Relaxed structures from a DFT study of Se on Ge's site at the I3 (T2) stacking fault on (0001) in Ge (P63/mmc)

They can include metastable forms, forms that only their symmetry keeps from distorting, and reference structures, such as a clean host or a free molecule. Many lattices were held, and may come from another functional. Learned potentials proposed many of the starting structures, and made any amorphous part.

A periodic cell with the fault and a point defect at one site (191 Ge and 1 Se atoms), relaxed in r2SCAN:
192
Lattice="11.9986 -6.9274 0 0 13.8548 0 0 0 26.3789" pbc="T T T"
Ge 5.998 -3.463 0.018
Ge 9.993 -3.46 0.012
Ge 7.996 0.002 0.019
Ge 11.996 0.002 0.018
Ge 6.002 3.468 0.011
Ge 9.998 3.464 0.018
Ge 3.997 6.927 0.019
Ge 7.997 6.93 0.018
Ge 11.973 6.915 -0.002
Ge 1.998 10.388 0.012
Ge 4.142 -0.084 2.436
Ge 1.995 3.631 2.436
Ge 11.849 6.844 2.436
Ge 9.989 -3.459 2.483
Ge 8.003 0.001 2.487
Ge 11.992 0.01 2.484
Ge 6.004 3.469 2.481
Ge 9.993 3.458 2.486
Ge 4 6.934 2.487
Ge 7.989 6.929 2.486
Ge 1.997 10.385 2.483
Ge 6.002 10.383 2.485
Ge 7.988 -2.305 3.32
Ge 11.971 -2.286 3.331
Se 1.996 1.156 3.322
Ge 6.025 1.167 3.331
Ge 9.997 1.156 3.322
Ge 4.02 4.637 3.331
Ge 8.004 4.624 3.32
Ge 11.99 4.589 3.333
Ge 1.996 8.074 3.32
Ge 5.997 8.083 3.322
Ge 9.967 8.094 3.333
Ge 4.004 11.514 3.332
Ge 7.994 -2.307 5.793
Ge 11.99 -2.302 5.799
Ge 6.005 1.158 5.799
Ge 9.997 1.157 5.793
Ge 4.003 4.625 5.799
Ge 7.999 4.621 5.793
Ge 11.994 4.611 5.801
Ge 1.997 8.081 5.793
Ge 5.997 8.083 5.793
Ge 9.988 8.086 5.8
Ge 3.999 11.539 5.799
Ge 1.995 1.156 5.946
Ge 6.002 -3.466 6.631
Ge 9.993 -3.459 6.631
Ge 4.02 -0.011 6.639
Ge 8.003 0.001 6.63
Ge 11.996 0.007 6.631
Ge 1.998 3.492 6.64
Ge 6.001 3.468 6.63
Ge 9.993 3.462 6.632
Ge 3.999 6.935 6.63
Ge 7.992 6.928 6.632
Ge 11.973 6.916 6.641
Ge 1.998 10.389 6.631
Ge 5.998 -3.464 9.104
Ge 9.997 -3.462 9.105
Ge 4.005 -0.002 9.113
Ge 7.999 0.002 9.104
Ge 11.995 0.003 9.104
Ge 1.999 3.474 9.114
Ge 5.998 3.465 9.105
Ge 9.996 3.464 9.105
Ge 3.999 6.931 9.104
Ge 7.995 6.929 9.105
Ge 11.99 6.925 9.114
Ge 1.998 10.392 9.106
Ge 9.992 -5.769 9.935
Ge 7.996 -2.308 9.93
Ge 11.992 -2.304 9.934
Ge 1.997 1.156 9.924
Ge 6.003 1.158 9.934
Ge 9.996 1.156 9.932
Ge 4.002 4.623 9.935
Ge 7.996 4.62 9.93
Ge 11.996 4.614 9.935
Ge 1.997 8.082 9.93
Ge 5.996 8.083 9.932
Ge 3.998 11.541 9.934
Ge 9.996 -5.769 12.385
Ge 3.997 -2.309 12.384
Ge 7.998 -2.308 12.383
Ge 11.995 -2.307 12.385
Ge 1.999 1.156 12.379
Ge 5.999 1.158 12.385
Ge 9.997 1.156 12.384
Ge 4.001 4.621 12.385
Ge 7.997 4.62 12.382
Ge 1.998 8.084 12.382
Ge 5.998 8.084 12.384
Ge 0 11.545 12.385
Ge 7.996 -4.616 13.212
Ge 11.997 -4.617 13.209
Ge 1.998 -1.153 13.209
Ge 5.997 -1.153 13.207
Ge 9.996 -1.153 13.211
Ge 3.997 2.311 13.208
Ge 7.998 2.311 13.212
Ge 11.997 2.309 13.212
Ge 1.998 5.774 13.207
Ge 5.999 5.775 13.212
Ge 9.997 5.774 13.207
Ge 3.997 9.237 13.211
Ge 7.996 -4.617 15.688
Ge 11.996 -4.616 15.685
Ge 1.997 -1.153 15.686
Ge 5.996 -1.153 15.683
Ge 9.996 -1.153 15.688
Ge 3.997 2.311 15.685
Ge 7.997 2.31 15.688
Ge 11.996 2.31 15.688
Ge 1.998 5.774 15.683
Ge 5.997 5.775 15.688
Ge 9.997 5.774 15.683
Ge 3.998 9.238 15.688
Ge 9.997 -5.772 16.511
Ge 3.998 -2.307 16.512
Ge 7.996 -2.306 16.511
Ge 1.998 1.157 16.511
Ge 5.997 1.156 16.511
Ge 9.997 1.156 16.514
Ge -0.001 4.621 16.511
Ge 3.997 4.62 16.511
Ge 7.999 4.62 16.511
Ge 11.996 4.621 16.511
Ge 1.999 8.082 16.511
Ge 5.998 8.084 16.514
Ge 9.997 -5.771 18.962
Ge 3.997 -2.307 18.963
Ge 7.994 -2.306 18.961
Ge 11.997 -2.307 18.962
Ge 1.997 1.156 18.963
Ge 5.996 1.156 18.962
Ge 9.996 1.156 18.964
Ge 3.997 4.62 18.962
Ge 7.999 4.621 18.961
Ge 11.996 4.621 18.962
Ge 1.997 8.081 18.961
Ge 5.997 8.084 18.964
Ge 11.997 -6.925 19.791
Ge 5.997 -3.461 19.789
Ge 9.996 -3.46 19.783
Ge 3.997 0.003 19.791
Ge 7.997 0.003 19.788
Ge 11.997 0.002 19.79
Ge 1.998 3.465 19.79
Ge 5.999 3.467 19.783
Ge 9.998 3.466 19.789
Ge 3.998 6.929 19.789
Ge 7.998 6.93 19.789
Ge 1.998 10.392 19.783
Ge 5.999 -3.462 22.263
Ge 9.996 -3.46 22.256
Ge 0.001 0.004 22.266
Ge 3.996 0.004 22.267
Ge 7.999 0.002 22.262
Ge 11.997 0.004 22.264
Ge 1.999 3.463 22.266
Ge 6 3.467 22.257
Ge 9.997 3.466 22.262
Ge 3.998 6.931 22.262
Ge 7.997 6.93 22.262
Ge 1.999 10.392 22.257
Ge 9.996 -5.768 23.087
Ge 7.997 -2.307 23.093
Ge 11.994 -2.307 23.087
Ge 1.998 1.157 23.11
Ge 5.999 1.159 23.088
Ge 9.996 1.157 23.096
Ge 4 4.62 23.088
Ge 7.998 4.621 23.093
Ge 1.998 8.084 23.094
Ge 5.997 8.084 23.096
Ge 0 11.546 23.088
Ge 3.996 11.545 23.088
Ge 9.985 -5.765 25.556
Ge 7.992 -2.305 25.565
Ge 11.984 -2.302 25.556
Ge 1.998 1.155 25.593
Ge 6.007 1.162 25.556
Ge 9.995 1.155 25.568
Ge 4.007 4.625 25.556
Ge 8.001 4.622 25.565
Ge 11.996 4.607 25.556
Ge 1.997 8.078 25.566
Ge 5.996 8.082 25.568
Ge 3.997 11.534 25.556
Ge 4.023 -0.013 26.376
Ge 1.997 3.493 26.375

A periodic cell with the fault and a point defect at one site (191 Ge and 1 Se atoms), relaxed in r2SCAN:
192
Lattice="11.9986 -6.9274 0 0 13.8548 0 0 0 26.3789" pbc="T T T"
Ge 6.012 -3.468 0.018
Ge 9.996 -3.43 0.029
Se 0.007 0.002 0.021
Ge 4.032 -0.012 0.031
Ge 8.001 -0.001 0.019
Ge 9.978 3.444 0.029
Ge 2.009 3.494 0.031
Ge 5.996 3.459 0.017
Ge 0.005 6.936 0.017
Ge 4.002 6.926 0.02
Ge 7.976 6.915 0.029
Ge 2.029 10.367 0.029
Ge 6.005 -3.465 2.49
Ge 9.999 -3.455 2.496
Ge 4.011 -0.002 2.498
Ge 8.001 0 2.49
Ge 2.005 3.472 2.498
Ge 6 3.463 2.49
Ge 9.996 3.458 2.497
Ge 0.003 6.93 2.49
Ge 4.002 6.927 2.49
Ge 7.994 6.925 2.497
Ge 2.009 10.385 2.496
Ge 0.004 0.002 2.645
Ge 9.978 -5.76 3.337
Ge 4.005 -2.312 3.328
Ge 7.997 -2.305 3.328
Ge 9.999 1.149 3.327
Ge 2.025 1.168 3.338
Ge 6.006 1.156 3.329
Ge 0.002 4.622 3.328
Ge 4.005 4.622 3.329
Ge 7.997 4.616 3.328
Ge 2.003 8.076 3.328
Ge 5.996 8.083 3.327
Ge 0.002 11.519 3.336
Ge 9.992 -5.769 5.808
Ge 4 -2.31 5.8
Ge 7.999 -2.307 5.799
Ge 2.008 1.159 5.809
Ge 6.002 1.154 5.8
Ge 9.998 1.153 5.798
Ge 0 4.619 5.8
Ge 4.001 4.62 5.8
Ge 7.999 4.618 5.8
Ge 2.002 8.08 5.799
Ge 5.997 8.081 5.799
Ge 0 11.537 5.808
Ge 6.001 -3.464 6.629
Ge 9.999 -3.458 6.633
Ge 0.001 0 6.621
Ge 4.006 -0.003 6.634
Ge 8 0.001 6.631
Ge 2.001 3.47 6.634
Ge 6 3.464 6.629
Ge 9.995 3.46 6.634
Ge 0.001 6.929 6.629
Ge 4 6.928 6.631
Ge 7.994 6.925 6.634
Ge 2.005 10.388 6.633
Ge 5.999 -3.463 9.103
Ge 9.999 -3.462 9.105
Ge 0 0.001 9.098
Ge 4.001 -0.001 9.106
Ge 7.999 0.001 9.104
Ge 2 3.466 9.106
Ge 6 3.464 9.103
Ge 9.997 3.463 9.105
Ge 0 6.928 9.102
Ge 4 6.928 9.104
Ge 7.997 6.927 9.106
Ge 2.001 10.391 9.105
Ge 9.998 -5.773 9.928
Ge 3.999 -2.31 9.931
Ge 7.997 -2.309 9.93
Ge 1.999 1.154 9.928
Ge 5.999 1.155 9.93
Ge 9.998 1.153 9.93
Ge -0.001 4.619 9.931
Ge 4 4.619 9.93
Ge 7.997 4.618 9.931
Ge 1.999 8.081 9.93
Ge 5.998 8.083 9.93
Ge -0.001 11.546 9.928
Ge 10 -5.773 12.381
Ge 4 -2.309 12.383
Ge 7.999 -2.309 12.381
Ge 2 1.155 12.381
Ge 6 1.156 12.381
Ge 10 1.155 12.381
Ge 0 4.619 12.383
Ge 4.001 4.618 12.381
Ge 8 4.619 12.383
Ge 1.999 8.082 12.381
Ge 6 8.084 12.381
Ge 0 11.547 12.381
Ge 7.999 -4.618 13.208
Ge 1.999 -1.154 13.208
Ge 6 -1.154 13.206
Ge 9.997 -1.154 13.207
Ge 0 2.308 13.208
Ge 3.999 2.309 13.208
Ge 7.999 2.308 13.206
Ge 2.001 5.773 13.206
Ge 5.998 5.774 13.207
Ge 9.999 5.773 13.208
Ge 0 9.237 13.208
Ge 3.999 9.235 13.207
Ge 8.001 -4.619 15.684
Ge 2.001 -1.155 15.683
Ge 6.002 -1.155 15.68
Ge 9.999 -1.155 15.681
Ge 0.001 2.307 15.683
Ge 4.001 2.308 15.684
Ge 8 2.307 15.681
Ge 2.002 5.773 15.68
Ge 6 5.773 15.681
Ge 10.001 5.772 15.684
Ge 0.002 9.236 15.684
Ge 4.001 9.235 15.681
Ge 10.002 -5.774 16.512
Ge 4.003 -2.31 16.505
Ge 8.001 -2.309 16.509
Ge 2.001 1.154 16.512
Ge 6.002 1.154 16.508
Ge 10.001 1.153 16.508
Ge 0.003 4.619 16.505
Ge 4.002 4.618 16.508
Ge 8 4.617 16.505
Ge 2.002 8.081 16.509
Ge 6.001 8.082 16.508
Ge 0.002 11.546 16.512
Ge 10.003 -5.777 18.966
Ge 4.003 -2.312 18.956
Ge 8 -2.31 18.961
Ge 1.999 1.151 18.966
Ge 6.003 1.152 18.961
Ge 10 1.151 18.96
Ge 0.002 4.618 18.956
Ge 4.002 4.617 18.961
Ge 7.999 4.615 18.956
Ge 2.002 8.078 18.961
Ge 6 8.08 18.961
Ge 0.002 11.546 18.966
Ge 6.003 -3.466 19.788
Ge 10.003 -3.463 19.782
Ge 0.002 -0.002 19.806
Ge 4.004 -0.004 19.782
Ge 8.002 -0.002 19.791
Ge 2.001 3.464 19.782
Ge 6.001 3.461 19.788
Ge 9.998 3.461 19.782
Ge 0.002 6.926 19.788
Ge 4.003 6.925 19.791
Ge 8 6.923 19.782
Ge 2.005 10.389 19.782
Ge 6.008 -3.468 22.262
Ge 10.003 -3.452 22.253
Ge 0.004 -0.002 22.292
Ge 4.014 -0.008 22.254
Ge 8.004 -0.001 22.265
Ge 2.004 3.474 22.254
Ge 5.999 3.46 22.262
Ge 9.993 3.457 22.253
Ge 0.004 6.931 22.262
Ge 4.005 6.926 22.266
Ge 7.993 6.92 22.253
Ge 2.016 10.383 22.253
Ge 9.978 -5.76 23.075
Ge 4.007 -2.313 23.088
Ge 8.002 -2.31 23.094
Ge 2.027 1.166 23.076
Ge 6.003 1.152 23.094
Ge 10.002 1.154 23.095
Ge 0.004 4.621 23.088
Ge 4.002 4.617 23.095
Ge 7.998 4.614 23.087
Ge 2.004 8.079 23.094
Ge 6.004 8.079 23.095
Ge 0.004 11.514 23.074
Ge 9.859 -5.687 25.514
Ge 2.149 1.238 25.514
Ge 0.006 11.375 25.513
Ge 4.01 -2.315 25.559
Ge 7.997 -2.301 25.561
Ge 9.999 1.148 25.564
Ge 6.01 1.154 25.562
Ge 0.004 4.626 25.559
Ge 4.007 4.624 25.562
Ge 7.996 4.613 25.558
Ge 2.008 8.071 25.561
Ge 5.997 8.081 25.564
